Relaxed structures from a DFT study of these cases:
- a Si dangling bond (backed by two N and one O) with P in place of the Si near the interface of SiO2 on Si3N4
- a Si dangling bond (backed by two N and one O) near the interface of SiO2 on Si3N4

They can include metastable forms and reference structures, such as a clean host or a free molecule. Learned potentials proposed many of the starting structures, and made any amorphous part.

A periodic cell (H10N81O75PSi96, charge +1, net moment 1 μB), relaxed in HSE06:
263
Lattice="11.3 0 0 0 11.3 0 0.0291 0.0511 25.4063" pbc="T T T"
O 6.318 10.162 0.133
Si 6.859 8.63 0.23
Si 3.211 9.748 0.301
O 10.453 10.597 0.323
O 9.022 5.888 0.365
N 1.794 6.49 0.36
N 10.719 7.88 0.44
P 9.67 2.297 0.822
O 4.974 5.945 0.792
N 4.192 8.393 0.811
N 1.673 9.289 0.884
O 11.049 2.968 1.048
Si 1.202 2.012 1.085
Si 6.109 4.839 1.087
N 3.78 11.167 1.085
N 8.388 3.118 1.304
Si 3.486 3.867 1.323
Si 5.508 10.918 1.27
Si 10.014 6.623 1.409
N 6.285 1.052 1.609
O 2.583 2.557 1.681
N 5.095 3.536 1.72
N 9.323 0.952 1.812
N 6.624 7.976 1.821
Si 10.675 11.11 1.863
N 11.209 5.514 2.014
Si 1.528 6.15 1.979
Si 7.766 1.619 2.08
N 0.694 0.885 2.212
N 2.713 4.972 2.342
N 7.116 5.304 2.421
Si 5.034 8.432 2.374
Si 1.323 9.198 2.584
Si 5.511 2.178 2.711
N 5.218 10.076 2.79
Si 8.048 3.957 2.857
N 9.154 7.124 2.892
H 10.281 9.057 2.931
N 10.991 9.777 2.854
Si 3.767 11.033 2.885
Si 7.398 6.955 2.953
N 1.477 7.553 3.089
N 7.093 2.582 3.374
Si 10.996 4.638 3.482
H 3.607 6.929 3.476
N 2.395 10.197 3.51
N 4.323 1.282 3.626
N 0.881 3.423 3.737
N 4.406 7.505 3.687
N 9.509 3.845 3.751
Si 0.718 1.695 3.855
Si 2.388 4.244 3.855
H 9.764 1.95 4.181
N 10.46 1.262 4.425
Si 9.655 6.731 4.53
N 11.16 6.007 4.649
N 6.823 7.39 4.57
N 2.413 5.668 4.733
Si 1.349 6.925 4.742
N 1.977 1.14 4.896
N 3.438 3.528 4.992
Si 3.538 1.867 5.114
N 8.423 5.557 5.077
Si 1.905 10.713 5.109
H 7.416 2.466 5.225
Si 5.241 7.213 5.161
Si 9.029 4.041 5.484
N 0.333 10.409 5.661
Si 10.285 0.295 5.777
N 9.261 7.773 5.842
Si 7.78 6.851 5.913
N 8.073 2.716 5.963
Si 3.311 4.994 5.967
N 4.874 5.665 6.01
N 1.863 7.697 6.22
N 3.081 10.137 6.237
N 8.922 10.673 6.266
H 10.802 5.074 6.419
H 5.558 10.666 6.416
N 5.068 8.273 6.553
N 4.188 1.53 6.677
N 10.146 4.353 6.687
Si 3.362 8.52 6.809
Si 9.295 9.079 6.897
Si 4.29 11.126 6.972
N 10.738 0.849 7.302
N 2.287 5.166 7.37
Si 5.796 5.267 7.428
N 7.005 6.549 7.384
Si 0.357 10.634 7.377
Si 7.473 2.484 7.562
N 6.069 3.539 7.641
N 7.697 9.155 7.73
Si 7.982 10.891 7.748
Si 1.837 6.788 7.753
N 6.798 0.867 7.91
Si 6.332 8.129 7.855
N 10.762 9.277 7.939
N 1.634 0.206 8.13
Si 4.682 2.544 8.09
N 0.586 3.157 8.256
Si 10.254 3.796 8.267
N 3.175 7.685 8.328
Si 0.535 1.492 8.406
N 8.936 2.706 8.503
Si 1.96 4.06 8.631
N 4.216 10.841 8.693
N 4.911 5.537 8.843
N 3.268 3.08 8.873
N 0.584 6.944 8.937
Si 5.665 0.365 9.235
N 8.882 11.156 9.181
Si 0.24 8.599 9.298
Si 4.309 7.009 9.445
Si 2.591 10.967 9.429
N 5.628 8.139 9.46
Si 9.412 1.45 9.584
N 10.226 4.853 9.608
H 5.279 4.975 9.601
N 5.097 1.855 9.701
N 1.69 9.545 9.854
N 11.093 1.261 9.961
N 1.716 4.83 10.158
H 9.39 4.816 10.171
Si 0.254 5.739 10.211
N 6.474 10.64 10.285
Si 3.565 2.292 10.414
N 2.408 0.991 10.655
Si 8.057 11.171 10.675
Si 5.879 9.132 10.843
N 10.908 8.676 10.886
N 8.444 1.569 10.973
N 3.873 6.485 11.03
H 8.806 7.032 11.037
Si 2.934 5.016 11.35
Si 0.651 0.853 11.369
Si 1.179 9.206 11.458
N 3.67 3.469 11.706
N 11.177 6.252 11.84
Si 9.976 7.534 11.77
O 7.064 8.741 11.913
N 4.483 9.163 11.904
N 8.715 10.754 12.226
Si 3.773 7.631 12.315
N 0.957 10.671 12.264
N 2.046 8.011 12.388
Si 9.087 1.167 12.487
N 10.793 1.589 12.585
O 2.24 5.414 12.774
O 5.598 4.732 12.936
Si 1.162 6.615 12.932
Si 7.45 9.931 12.998
N 6.1 11.055 13.02
Si 4.526 3.526 13.256
N 9.611 8.16 13.318
Si 4.625 10.234 13.306
H 10.186 8.968 13.529
O 3.276 11.114 13.498
O 5.408 2.231 13.582
O 8.042 1.639 13.658
N 4.658 7.049 13.749
Si 1.717 10.742 13.786
Si 6.513 1.139 13.945
Si 6.009 5.956 13.914
O 7.455 6.746 13.888
Si 0.118 1.877 14.13
O 1.168 3.091 14.209
O 0.847 6.886 14.508
Si 8.411 7.933 14.518
O 0.947 0.571 14.606
O 3.591 3.721 14.61
N 7.575 9.437 14.645
O 1.525 9.425 14.667
N 4.857 9.542 14.888
O 10.243 2.123 15.187
Si 4.524 7.916 15.24
O 6.195 5.157 15.322
Si 2.238 3.289 15.424
O 6.4 0.526 15.457
Si 1.54 8.024 15.453
Si 6.291 10.189 15.622
O 3.057 7.632 15.828
O 9.111 7.752 15.959
O 2.415 1.877 16.254
O 5.638 7.396 16.325
O 1.535 4.368 16.463
Si 6.331 5.965 16.711
Si 10.236 1.973 16.787
O 10.507 5.796 16.837
O 0.826 8.243 16.875
O 8.749 1.537 17.167
Si 9.297 6.784 17.234
O 6.152 9.967 17.234
O 0.083 0.956 17.27
O 7.822 6.092 17.335
Si 1.688 0.895 17.376
Si 0.208 4.657 17.393
O 10.575 3.359 17.502
O 1.969 10.574 17.491
O 5.472 5.125 17.749
Si 1.217 9.252 18.094
O 4.677 2.792 18.403
Si 7.969 1.782 18.546
O 7.272 3.243 18.594
Si 5.832 10.766 18.611
O 6.838 0.691 18.717
O 2.259 1.566 18.739
Si 5.801 3.907 18.739
O 9.655 7.506 18.656
O 11.091 9.693 18.732
O 4.38 0.16 18.769
O 0.577 5.061 18.902
Si 3.821 1.634 19.143
O 2.085 8.395 19.194
Si 9.975 8.84 19.535
O 9.041 1.499 19.716
O 8.56 9.572 19.777
O 6.03 9.824 19.924
O 5.736 4.619 20.183
O 3.824 6.558 20.219
Si 0.717 4.96 20.498
Si 2.489 7.462 20.472
O 3.897 2.09 20.693
O 1.807 3.795 20.761
Si 7.362 9.831 20.845
O 1.298 6.428 20.919
O 10.6 8.745 21.048
Si 4.826 5.602 21.08
Si 8.949 0.979 21.239
O 10.63 4.539 21.297
Si 3.117 3.232 21.518
O 7.655 11.308 21.498
O 10.226 0.064 21.617
O 2.857 8.445 21.722
O 8.934 2.39 22.045
O 3.978 4.533 21.965
O 5.776 6.516 21.994
O 7.259 8.697 22.004
Si 10.829 9.957 22.122
Si 10.005 3.542 22.449
O 1.104 10.266 22.371
O 2.64 2.472 22.845
Si 6.796 7.397 22.865
O 11.242 2.686 23.026
Si 2.175 9.209 22.955
O 8.072 6.482 23.294
O 10.128 9.46 23.494
Si 1.372 2.971 23.667
O 9.295 4.301 23.703
O 1.418 4.641 23.768
O 1.269 8.156 23.803
O 3.657 6.561 24.011
O 3.204 9.838 24.061
Si 8.326 5.361 24.439
N 6.098 7.792 24.388
Si 2.522 5.523 24.582
O 1.423 1.94 24.927
O 6.929 4.752 25.056
Si 4.688 7.189 25.126
Si 9.947 9.257 25.072
O 3.337 4.253 25.184
Si 1.074 8.006 25.39
O 8.434 8.873 25.353

A periodic cell (H10N81O75PSi96), relaxed in HSE06:
263
Lattice="11.3 0 0 0 11.3 0 0.0291 0.0511 25.4063" pbc="T T T"
O 6.309 10.149 0.142
Si 6.867 8.628 0.245
Si 3.218 9.74 0.311
O 10.502 10.584 0.325
O 9.024 5.891 0.356
N 1.802 6.493 0.362
N 10.72 7.874 0.439
P 9.617 2.227 0.559
O 4.995 5.93 0.787
N 4.195 8.38 0.817
N 1.68 9.28 0.886
Si 1.097 2.07 1.104
O 10.973 2.956 1.109
Si 6.121 4.807 1.078
N 3.785 11.156 1.089
N 8.371 3.068 1.289
Si 3.47 3.845 1.323
Si 5.516 10.918 1.284
Si 10.017 6.616 1.407
N 6.279 1.046 1.617
O 2.529 2.568 1.672
N 5.084 3.519 1.713
N 9.272 0.876 1.823
N 6.627 7.963 1.829
Si 10.629 11.132 1.878
N 11.218 5.52 2.009
Si 1.534 6.151 1.981
Si 7.792 1.597 2.075
N 0.684 0.882 2.227
N 2.725 4.978 2.345
N 7.131 5.274 2.409
Si 5.037 8.427 2.378
Si 1.31 9.206 2.582
Si 5.526 2.168 2.711
Si 8.068 3.895 2.792
N 5.211 10.067 2.801
Si 7.4 6.918 2.946
N 9.153 7.105 2.893
H 10.279 9.059 2.94
N 10.987 9.78 2.857
Si 3.762 11.032 2.883
N 1.481 7.556 3.09
N 7.086 2.565 3.387
Si 10.991 4.618 3.455
H 3.611 6.916 3.474
N 2.392 10.193 3.515
N 4.313 1.28 3.626
N 0.887 3.425 3.746
N 9.503 3.852 3.745
N 4.405 7.496 3.689
Si 0.712 1.693 3.838
Si 2.388 4.244 3.852
H 9.734 1.876 4.097
N 10.468 1.287 4.455
Si 9.657 6.715 4.529
N 11.164 5.998 4.644
N 6.824 7.372 4.571
N 2.417 5.669 4.737
Si 1.345 6.921 4.731
N 1.968 1.143 4.907
N 3.437 3.527 4.997
Si 3.531 1.864 5.104
N 8.438 5.555 5.107
Si 1.899 10.718 5.102
H 7.413 2.468 5.202
Si 5.243 7.204 5.156
Si 9.031 4.024 5.457
N 0.33 10.412 5.672
Si 10.285 0.306 5.78
N 9.263 7.779 5.838
Si 7.785 6.848 5.915
N 8.062 2.713 5.956
Si 3.311 4.989 5.963
N 4.871 5.664 6.018
N 1.86 7.695 6.218
N 3.074 10.139 6.242
N 8.922 10.678 6.271
H 10.843 5.007 6.37
H 5.555 10.664 6.424
N 5.066 8.271 6.551
N 4.183 1.53 6.68
N 10.169 4.307 6.658
Si 3.358 8.52 6.799
Si 9.294 9.081 6.889
Si 4.283 11.128 6.97
N 10.731 0.845 7.319
N 2.287 5.166 7.374
Si 5.797 5.269 7.428
N 7.005 6.552 7.39
Si 0.355 10.634 7.379
Si 7.471 2.486 7.548
N 6.066 3.54 7.648
Si 1.837 6.789 7.745
N 7.694 9.158 7.732
Si 7.981 10.891 7.744
Si 6.329 8.131 7.846
N 6.798 0.867 7.913
N 10.759 9.278 7.946
N 1.633 0.205 8.138
Si 4.681 2.543 8.084
Si 10.256 3.792 8.245
N 0.589 3.154 8.268
N 3.173 7.687 8.327
Si 0.534 1.49 8.409
N 8.931 2.71 8.502
Si 1.961 4.06 8.629
N 4.216 10.842 8.696
N 4.912 5.539 8.847
N 3.269 3.083 8.877
N 0.59 6.947 8.94
Si 5.665 0.368 9.231
N 8.879 11.157 9.183
Si 0.242 8.6 9.296
Si 4.306 7.011 9.438
Si 2.594 10.967 9.428
N 5.625 8.142 9.459
Si 9.412 1.452 9.576
N 10.226 4.855 9.59
H 5.283 4.979 9.604
N 5.097 1.855 9.704
N 1.692 9.545 9.859
N 11.091 1.261 9.966
H 9.38 4.827 10.138
N 1.713 4.827 10.161
Si 0.252 5.737 10.201
N 6.47 10.646 10.291
Si 3.566 2.292 10.411
N 2.41 0.991 10.662
Si 8.054 11.176 10.672
Si 5.876 9.135 10.837
N 10.909 8.677 10.888
N 8.445 1.572 10.972
N 3.87 6.487 11.028
H 8.804 7.036 11.037
Si 2.932 5.018 11.346
Si 0.654 0.854 11.366
Si 1.178 9.207 11.458
N 3.671 3.472 11.706
N 11.174 6.25 11.837
Si 9.978 7.535 11.766
O 7.057 8.741 11.914
N 4.48 9.165 11.905
N 8.711 10.755 12.226
Si 3.771 7.632 12.311
N 0.954 10.672 12.267
N 2.045 8.012 12.392
Si 9.087 1.166 12.483
N 10.792 1.587 12.589
O 2.24 5.416 12.774
O 5.606 4.734 12.934
Si 1.16 6.615 12.928
Si 7.446 9.934 12.994
N 6.096 11.056 13.024
Si 4.529 3.529 13.249
N 9.613 8.161 13.317
Si 4.622 10.235 13.304
H 10.184 8.974 13.521
O 3.274 11.116 13.505
O 5.412 2.235 13.582
O 8.044 1.637 13.661
N 4.661 7.049 13.747
Si 1.714 10.743 13.787
Si 6.514 1.141 13.944
Si 6.013 5.958 13.911
O 7.458 6.749 13.888
Si 0.12 1.878 14.128
O 1.18 3.085 14.198
O 0.845 6.886 14.507
Si 8.413 7.938 14.516
O 0.943 0.569 14.611
O 3.598 3.725 14.607
N 7.574 9.439 14.644
O 1.525 9.426 14.67
N 4.856 9.541 14.887
O 10.253 2.143 15.19
Si 4.525 7.915 15.237
O 6.202 5.159 15.319
Si 2.243 3.291 15.417
O 6.399 0.528 15.457
Si 1.54 8.023 15.451
Si 6.288 10.191 15.621
O 3.057 7.628 15.823
O 9.113 7.758 15.958
O 2.418 1.881 16.252
O 5.637 7.394 16.324
O 1.536 4.374 16.447
Si 6.335 5.965 16.709
Si 10.243 1.986 16.79
O 10.509 5.8 16.834
O 0.831 8.245 16.876
O 8.752 1.556 17.161
Si 9.301 6.79 17.236
O 6.145 9.968 17.232
O 0.087 0.963 17.269
O 7.826 6.097 17.332
Si 1.692 0.9 17.377
Si 0.218 4.668 17.391
O 10.587 3.368 17.509
O 1.969 10.579 17.488
O 5.478 5.119 17.743
Si 1.22 9.254 18.097
O 4.682 2.796 18.415
Si 7.976 1.785 18.547
O 7.278 3.246 18.604
Si 5.833 10.771 18.612
O 6.839 0.697 18.695
O 2.263 1.572 18.738
Si 5.807 3.912 18.749
O 9.659 7.512 18.656
O 11.093 9.694 18.73
O 4.382 0.167 18.774
O 0.607 5.078 18.888
Si 3.822 1.641 19.155
O 2.095 8.403 19.192
Si 9.978 8.845 19.544
O 9.052 1.482 19.704
O 8.56 9.572 19.774
O 6.035 9.833 19.922
O 5.745 4.637 20.182
O 3.828 6.565 20.22
Si 0.727 4.969 20.492
Si 2.496 7.472 20.478
O 3.893 2.093 20.703
O 1.825 3.811 20.75
O 1.301 6.441 20.911
Si 7.366 9.839 20.851
Si 4.833 5.614 21.088
O 10.604 8.75 21.05
Si 8.96 0.986 21.241
O 10.628 4.555 21.257
Si 3.118 3.24 21.534
O 7.657 11.321 21.488
O 10.228 0.061 21.616
O 2.86 8.456 21.723
O 8.942 2.409 22.014
O 3.991 4.537 21.964
O 5.782 6.535 21.989
O 7.258 8.709 22.006
Si 10.83 9.958 22.14
Si 10.016 3.559 22.429
O 1.107 10.265 22.375
O 2.642 2.486 22.859
Si 6.801 7.407 22.877
O 11.273 2.71 22.953
Si 2.178 9.21 22.969
O 8.079 6.496 23.288
O 10.122 9.454 23.498
Si 1.364 2.985 23.68
O 9.31 4.34 23.659
O 1.424 4.659 23.755
O 1.27 8.153 23.804
O 3.667 6.56 24.013
O 3.211 9.833 24.066
Si 8.331 5.364 24.432
N 6.104 7.795 24.394
Si 2.527 5.526 24.587
O 1.38 1.977 24.941
O 6.929 4.756 25.028
Si 4.699 7.178 25.137
Si 9.955 9.269 25.089
O 3.334 4.253 25.184
Si 1.074 8.005 25.396
O 8.44 8.879 25.359

A periodic cell (H10N81O75PSi96), relaxed in HSE06:
263
Lattice="11.3 0 0 0 11.3 0 0.0291 0.0511 25.4063" pbc="T T T"
O 6.318 10.136 0.122
Si 6.862 8.611 0.232
N 1.787 6.495 0.342
Si 3.224 9.742 0.293
P 9.672 2.463 0.38
O 9.037 5.888 0.363
N 10.713 7.902 0.443
O 10.359 10.64 0.401
O 4.986 5.927 0.766
N 4.196 8.38 0.808
O 11.024 3.091 0.893
N 1.679 9.294 0.856
Si 1.075 2.034 1.075
Si 6.09 4.806 1.092
N 3.791 11.159 1.062
Si 5.529 10.935 1.249
N 8.504 2.965 1.32
Si 3.441 3.821 1.319
Si 10.019 6.643 1.417
N 6.267 1.087 1.53
O 2.494 2.539 1.66
N 5.057 3.528 1.711
N 6.628 7.94 1.817
N 11.222 5.549 2.009
Si 1.543 6.16 1.969
Si 10.466 11.097 1.995
Si 7.814 1.435 2.125
N 0.483 0.979 2.239
N 2.714 4.97 2.328
N 8.971 0.359 2.398
N 7.148 5.242 2.389
Si 5.053 8.441 2.369
Si 1.335 9.21 2.562
Si 5.538 2.17 2.667
Si 8.081 3.863 2.799
N 5.234 10.085 2.769
Si 7.402 6.899 2.941
N 9.148 7.097 2.9
N 11.042 9.749 2.877
Si 3.783 11.046 2.861
N 1.528 7.56 3.075
H 10.334 9.053 3.067
N 7.097 2.549 3.337
Si 10.993 4.657 3.461
H 3.55 7.049 3.49
N 2.401 10.229 3.482
N 4.324 1.293 3.603
N 0.885 3.466 3.74
N 9.515 3.88 3.719
N 4.417 7.521 3.685
H 9.705 1.269 3.83
Si 2.391 4.264 3.849
Si 0.652 1.748 3.865
N 10.435 1.383 4.544
Si 9.653 6.717 4.542
N 11.174 6.03 4.643
N 6.824 7.335 4.563
N 2.43 5.688 4.73
Si 1.358 6.939 4.724
N 1.952 1.169 4.881
N 3.436 3.538 4.987
Si 3.528 1.875 5.082
N 8.46 5.538 5.129
Si 1.894 10.741 5.079
H 7.405 2.452 5.195
Si 5.243 7.204 5.153
Si 9.053 3.986 5.435
N 0.342 10.408 5.681
Si 10.295 0.313 5.801
N 9.249 7.781 5.843
Si 7.784 6.828 5.919
N 8.04 2.719 5.95
Si 3.313 4.995 5.96
N 4.871 5.668 6.021
N 1.869 7.707 6.213
N 3.081 10.152 6.214
H 10.879 4.961 6.343
N 8.932 10.681 6.28
H 5.561 10.676 6.415
N 5.072 8.278 6.545
N 10.205 4.261 6.627
N 4.179 1.539 6.666
Si 3.363 8.535 6.789
Si 9.293 9.082 6.893
Si 4.285 11.137 6.955
N 10.746 0.839 7.336
N 2.285 5.172 7.369
Si 5.794 5.27 7.433
N 7.002 6.553 7.396
Si 0.369 10.626 7.383
Si 7.47 2.49 7.543
N 6.065 3.544 7.655
Si 1.843 6.798 7.739
N 7.695 9.162 7.738
Si 7.984 10.895 7.744
Si 6.331 8.136 7.845
N 6.799 0.869 7.912
N 10.763 9.275 7.951
N 1.647 0.199 8.142
Si 4.681 2.544 8.079
Si 10.269 3.781 8.227
N 0.602 3.147 8.274
N 3.178 7.698 8.32
Si 0.55 1.484 8.419
N 8.936 2.709 8.493
Si 1.967 4.063 8.627
N 4.222 10.841 8.684
N 4.905 5.543 8.848
N 3.275 3.087 8.877
N 0.6 6.951 8.941
Si 5.668 0.367 9.225
N 8.88 11.159 9.184
Si 0.247 8.601 9.299
Si 4.306 7.019 9.437
Si 2.605 10.963 9.431
N 5.626 8.146 9.46
Si 9.418 1.454 9.572
N 10.234 4.855 9.566
H 5.273 4.982 9.606
N 5.097 1.852 9.7
N 1.699 9.545 9.865
N 11.097 1.259 9.971
H 9.37 4.86 10.085
N 1.716 4.829 10.159
Si 0.255 5.737 10.193
N 6.47 10.65 10.295
Si 3.57 2.293 10.409
N 2.417 0.989 10.664
Si 8.055 11.182 10.672
Si 5.878 9.138 10.838
N 10.913 8.679 10.891
N 8.45 1.578 10.97
N 3.87 6.492 11.029
H 8.806 7.037 11.036
Si 2.934 5.02 11.344
Si 0.658 0.854 11.37
Si 1.181 9.208 11.462
N 3.672 3.472 11.707
N 11.176 6.248 11.832
Si 9.981 7.534 11.765
O 7.06 8.744 11.917
N 4.483 9.165 11.91
N 8.711 10.76 12.227
Si 3.772 7.633 12.313
N 0.957 10.672 12.272
N 2.046 8.012 12.398
Si 9.088 1.172 12.482
N 10.794 1.588 12.593
O 2.241 5.415 12.773
O 5.601 4.733 12.944
Si 1.16 6.612 12.926
Si 7.449 9.937 12.995
N 6.097 11.058 13.029
Si 4.522 3.528 13.255
N 9.616 8.158 13.318
Si 4.624 10.234 13.309
H 10.183 8.974 13.518
O 3.276 11.112 13.513
O 5.405 2.235 13.593
O 8.04 1.644 13.657
N 4.66 7.051 13.753
Si 1.714 10.742 13.79
Si 6.514 1.144 13.947
Si 6.011 5.959 13.917
O 7.457 6.749 13.892
Si 0.115 1.874 14.134
O 1.161 3.093 14.221
O 0.844 6.881 14.506
Si 8.416 7.937 14.518
O 0.95 0.572 14.615
O 3.587 3.723 14.613
N 7.579 9.44 14.645
O 1.515 9.427 14.674
N 4.86 9.543 14.894
O 10.24 2.115 15.194
Si 4.523 7.918 15.242
O 6.203 5.163 15.327
Si 2.236 3.291 15.429
Si 1.534 8.021 15.45
O 6.405 0.53 15.461
Si 6.295 10.192 15.624
O 3.053 7.634 15.826
O 9.111 7.753 15.963
O 2.416 1.878 16.26
O 5.63 7.396 16.335
O 1.532 4.369 16.471
Si 6.331 5.969 16.717
Si 10.237 1.968 16.793
O 10.503 5.797 16.85
O 0.822 8.24 16.875
O 8.752 1.527 17.178
Si 9.297 6.792 17.246
O 6.16 9.97 17.238
O 0.086 0.955 17.279
O 7.82 6.104 17.348
Si 1.691 0.89 17.379
Si 0.204 4.656 17.402
O 10.569 3.358 17.502
O 1.969 10.569 17.491
O 5.472 5.117 17.747
Si 1.22 9.244 18.097
O 4.681 2.783 18.403
Si 7.972 1.78 18.556
O 7.275 3.242 18.59
Si 5.839 10.762 18.62
O 6.837 0.693 18.726
O 2.264 1.558 18.743
Si 5.802 3.901 18.74
O 9.66 7.511 18.668
O 11.102 9.687 18.748
O 4.384 0.153 18.775
O 0.572 5.051 18.911
Si 3.825 1.628 19.149
O 2.094 8.382 19.186
Si 9.981 8.843 19.558
O 9.041 1.502 19.727
O 8.564 9.577 19.776
O 6.04 9.822 19.932
O 5.737 4.611 20.182
O 3.819 6.54 20.21
Si 0.718 4.956 20.511
Si 2.494 7.455 20.472
O 3.897 2.089 20.696
O 1.809 3.791 20.766
O 1.296 6.428 20.916
Si 7.372 9.824 20.858
Si 4.826 5.595 21.08
O 10.589 8.756 21.075
Si 8.957 0.981 21.253
O 10.624 4.548 21.305
Si 3.116 3.225 21.531
O 7.665 11.304 21.507
O 10.24 0.074 21.616
O 2.866 8.44 21.713
O 8.935 2.399 22.049
O 3.983 4.524 21.964
O 5.778 6.521 21.973
O 7.277 8.679 22.002
Si 10.842 9.973 22.151
O 1.127 10.268 22.351
Si 10.02 3.538 22.458
O 2.648 2.457 22.852
Si 6.797 7.382 22.871
O 11.262 2.676 22.996
Si 2.184 9.203 22.954
O 8.06 6.432 23.276
O 10.162 9.519 23.537
Si 1.38 2.944 23.688
O 9.324 4.28 23.744
O 1.416 4.621 23.758
O 1.264 8.154 23.785
O 3.655 6.542 24.001
O 3.225 9.82 24.045
N 6.095 7.773 24.381
Si 8.323 5.354 24.459
Si 2.513 5.513 24.582
O 1.397 1.887 24.922
O 6.955 4.694 25.075
Si 4.683 7.177 25.124
Si 9.93 9.305 25.12
O 3.315 4.235 25.18
O 8.426 8.816 25.286
Si 1.063 8.016 25.378
